Relaxed surfaces of WNbO5 (P-1)

Miller indices refer to the conventional cell with roughly a = 6.8 Å, b = 4.9 Å, c = 5.4 Å, alpha = 91.5°, beta = 102.5°, gamma = 110.0°. A slab's termination, or an adsorbate's site, needn't be the most stable one. Unless it was free, the lattice is the bulk crystal's, which may come from another functional.

A (1-10) slab (6 Nb, 30 O and 6 W atoms), relaxed in r2SCAN:
42
Lattice="5.4438 0 0 -1.6067 6.7505 0 0 0 30.7402" pbc="T T F"
O 1.22 2.866 7.366
W 0.997 2.739 9.04
O 1.451 0.843 9.068
O 0.076 4.483 9.15
O 4.847 2.119 9.892
O 2.453 3.188 10.037
Nb -0.086 6.067 10.134
O 1.477 6.247 11.023
Nb 3.953 2.877 11.408
O -1.413 6.289 11.374
O -0.006 3.956 11.913
O 2.803 4.209 12.446
O 3.897 1.455 12.507
W 2.529 6.162 12.674
O 1.238 2.196 13.523
W 1.089 4.212 13.563
O 0.786 6.178 13.723
O 3.6 6.346 14.186
O -0.513 4.014 14.639
Nb 1.321 0.865 14.754
O 2.151 4.153 15.096
O 2.958 1.315 15.644
Nb 3.789 4.604 15.986
O 0.179 1.455 16.101
O -0.097 5.873 16.554
O 2.716 6.041 17.017
W 4.02 1.257 17.177
O 3.871 3.272 17.218
W 0.973 6.057 18.066
O 1.212 4.013 18.233
O 2.307 1.26 18.295
O -0.329 1.513 18.827
Nb 1.156 2.592 19.332
O -0.528 5.93 19.367
O 2.025 5.972 19.717
Nb 3.588 6.152 20.606
O 2.656 2.28 20.703
O 0.262 3.35 20.849
O 5.033 0.986 21.59
W 4.113 2.73 21.7
O 3.658 4.625 21.672
O 3.889 2.602 23.374

A (100) slab (8 Nb, 40 O and 8 W atoms), relaxed in r2SCAN:
56
Lattice="5.4438 0 0 0.2231 9.8049 0 0 0 26.0928" pbc="T T F"
O 3.895 2.417 7.275
O 4.004 7.321 7.272
O 1.214 2.485 7.366
O 1.322 7.384 7.37
O 1.237 0.007 8.063
W 2.602 3.51 8.064
O 3.983 4.831 8.124
O 1.346 4.907 8.078
W 2.714 8.413 8.063
O 4.096 9.732 8.132
Nb 5.254 1.307 8.209
Nb 5.365 6.21 8.211
O 2.584 2.931 9.736
O 2.694 7.836 9.735
O 5.277 1.788 9.946
O 5.386 6.692 9.948
O 3.586 0.145 11.301
O 0.92 4.607 11.31
O 3.698 5.047 11.299
O 1.031 9.51 11.31
Nb 2.513 3.65 11.611
Nb 2.624 8.553 11.612
W 5.159 1.107 11.917
W 5.271 6.009 11.917
O 1.475 2.088 12.402
O 1.587 6.991 12.402
O 4.153 2.666 12.537
O 4.264 7.568 12.539
O 2.258 4.496 13.503
O 2.368 9.398 13.504
O 4.823 0.17 13.64
O 4.935 5.072 13.64
W 1.139 1.152 14.125
W 1.251 6.054 14.125
Nb 3.897 3.511 14.431
Nb 4.009 8.413 14.43
O 2.712 2.113 14.742
O 5.49 2.556 14.731
O 2.824 7.016 14.742
O 5.602 7.457 14.731
O 1.015 0.473 16.096
O 1.137 5.37 16.094
O 3.826 4.229 16.306
O 3.933 9.134 16.304
Nb 1.039 0.953 17.834
Nb 1.153 5.853 17.831
O 2.418 2.339 17.899
O 2.539 7.233 17.93
O 5.177 7.161 17.945
O 5.054 2.252 17.996
W 3.802 3.651 17.979
W 3.917 8.554 17.976
O 5.202 4.684 18.666
O 5.302 9.577 18.679
O 2.521 4.744 18.775
O 2.622 9.654 18.761

A (100) slab (8 Nb, 40 O and 8 W atoms), relaxed in r2SCAN:
56
Lattice="5.4438 0 0 0.2231 9.8049 0 0 0 26.0928" pbc="T T F"
O 3.876 2.436 7.244
O 4.034 7.307 7.307
O 1.354 7.407 7.344
O 1.196 2.459 7.396
O 1.371 4.915 7.948
W 2.613 3.513 8.052
W 2.715 8.417 8.073
O 4.077 9.751 8.057
Nb 5.254 1.31 8.218
O 4.004 4.817 8.189
Nb 5.378 6.2 8.201
O 1.439 9.796 8.182
O 2.577 2.94 9.729
O 2.712 7.829 9.744
O 5.415 6.678 9.94
O 5.254 1.799 9.954
O 3.579 0.153 11.306
O 0.919 4.601 11.31
O 3.697 5.05 11.299
O 1.026 9.513 11.31
Nb 2.511 3.65 11.603
Nb 2.619 8.557 11.612
W 5.154 1.111 11.921
W 5.27 6.009 11.915
O 1.468 2.093 12.402
O 1.586 6.994 12.4
O 4.139 2.669 12.535
O 4.267 7.568 12.529
O 2.268 4.494 13.505
O 2.362 9.4 13.512
O 4.82 0.171 13.641
O 4.938 5.071 13.639
W 1.136 1.154 14.126
W 1.252 6.053 14.12
Nb 3.895 3.514 14.439
Nb 4.01 8.411 14.429
O 2.71 2.112 14.742
O 5.487 2.563 14.731
O 2.828 7.011 14.735
O 5.603 7.456 14.731
O 0.986 0.487 16.102
O 1.159 5.364 16.086
O 3.833 4.218 16.314
O 3.916 9.138 16.297
Nb 1.031 0.963 17.841
O 2.403 2.344 17.839
Nb 1.158 5.851 17.822
O 5.204 7.177 17.838
W 3.796 3.647 17.992
O 2.566 7.209 18.002
W 3.92 8.548 17.968
O 5.036 2.246 18.119
O 5.217 4.71 18.638
O 5.272 9.557 18.705
O 2.592 9.66 18.727
O 2.537 4.718 18.805

A (2-10) slab (8 Nb, 40 O and 8 W atoms), relaxed in r2SCAN with the first 36 atoms held:
56
Lattice="5.4438 0 0 -1.7183 9.7064 0 0 0 31.5937" pbc="T T F"
W 1.025 6.017 11.885
O 3.075 0.77 11.987
O 0.292 1.117 12.275
O 3.991 3.207 12.394
O 1.23 4.281 12.869
O -0.515 6.371 12.988
O 2.146 6.717 13.277
W 4.196 1.471 13.379
O -0.111 8.939 13.72
Nb 3.739 7.541 13.839
O 2.684 9.321 14.079
O 2.425 1.91 14.349
Nb 1.37 3.691 14.59
O -0.224 2.292 14.708
W 2.631 0.054 15.05
O 2.963 4.514 15.152
O 0.181 4.861 15.44
O 3.879 6.951 15.559
O 1.118 8.025 16.034
O 1.091 0.408 16.154
O 3.753 0.755 16.442
W 4.084 5.215 16.544
O 1.496 2.977 16.885
Nb -0.098 1.578 17.004
O 4.291 3.359 17.244
O 2.313 5.654 17.514
Nb 1.259 7.435 17.755
O -0.336 6.036 17.874
W 2.52 3.798 18.215
O 2.852 8.258 18.317
O 0.069 8.605 18.605
O 0.042 0.988 18.724
O 2.725 2.062 19.2
O 0.98 4.152 19.319
O 3.641 4.499 19.607
W -1.471 8.958 19.709
O 1.123 2.101 7.378
W 0.965 2.088 9.069
O 4.787 2.754 9.511
O 1.181 0.373 9.692
O 2.226 3.12 9.81
O -0.119 5.128 10.653
Nb 3.797 4.01 10.786
O 2.59 5.493 10.926
O 0.612 7.778 11.229
Nb -0.151 9.557 11.573
Nb -0.295 5.419 20.021
O -1.058 7.198 20.364
O 2.408 9.483 20.668
Nb 2.918 1.259 20.808
O 1.391 0.141 20.941
O 4.49 2.149 21.784
O 0.091 4.896 21.901
O 1.929 2.515 22.082
W 0.307 3.181 22.525
O 0.149 3.168 24.216

A (1-11) slab (8 Nb, 40 O and 8 W atoms), relaxed in r2SCAN:
56
Lattice="6.9391 0 0 -0.5386 7.2234 0 0 0 27.3775" pbc="T T F"
O 1.805 0.086 7.348
O 4.622 0.902 7.487
O 1.229 3.589 7.779
O 3.18 5.331 8.035
W 1.352 5.563 8.134
O 6.337 5.534 8.16
Nb 1.489 1.774 8.303
O 5.034 3.245 8.813
W 4.921 1.367 9.095
O -0.086 1.337 9.161
Nb 4.849 5.065 9.249
O 2.927 1.85 9.503
O 1.387 5.97 9.831
O 4.013 6.914 10.017
O 3.281 4.307 10.717
O 5.819 5.111 10.874
O 4.971 2.196 11.231
O 1.131 2.765 11.517
Nb 2.618 6.137 11.541
W 3.001 2.629 11.614
O 2.827 0.764 11.851
O 6.844 0.284 12.124
Nb 6.497 2.096 12.42
O 1.145 5.543 12.48
W 6.127 5.709 12.704
O 4.103 6.003 12.763
O 3.382 3.08 13.265
O 5.906 3.837 13.404
O 5.354 1.277 13.974
O 0.938 2.035 14.113
O -0.321 6.335 14.615
W 4.593 6.628 14.674
O 2.637 6.795 14.897
Nb 4.762 3.018 14.958
O 4.415 4.831 15.253
O 1.493 4.35 15.527
W 1.319 2.485 15.764
Nb 1.163 6.201 15.836
O 3.19 2.35 15.86
O 6.288 2.918 16.147
O 5.44 0.004 16.504
O 1.04 0.807 16.66
O -0.231 5.423 17.36
O 2.395 6.368 17.546
O 1.393 3.264 17.875
Nb 6.41 0.049 18.129
O 4.406 3.777 18.217
W 6.339 3.747 18.282
O 6.225 1.87 18.565
Nb 2.831 3.341 19.075
W 2.43 6.775 19.244
O 4.383 6.804 19.218
O 0.601 7.007 19.342
O 3.091 1.526 19.599
O -0.302 4.212 19.89
O 2.516 5.029 20.029
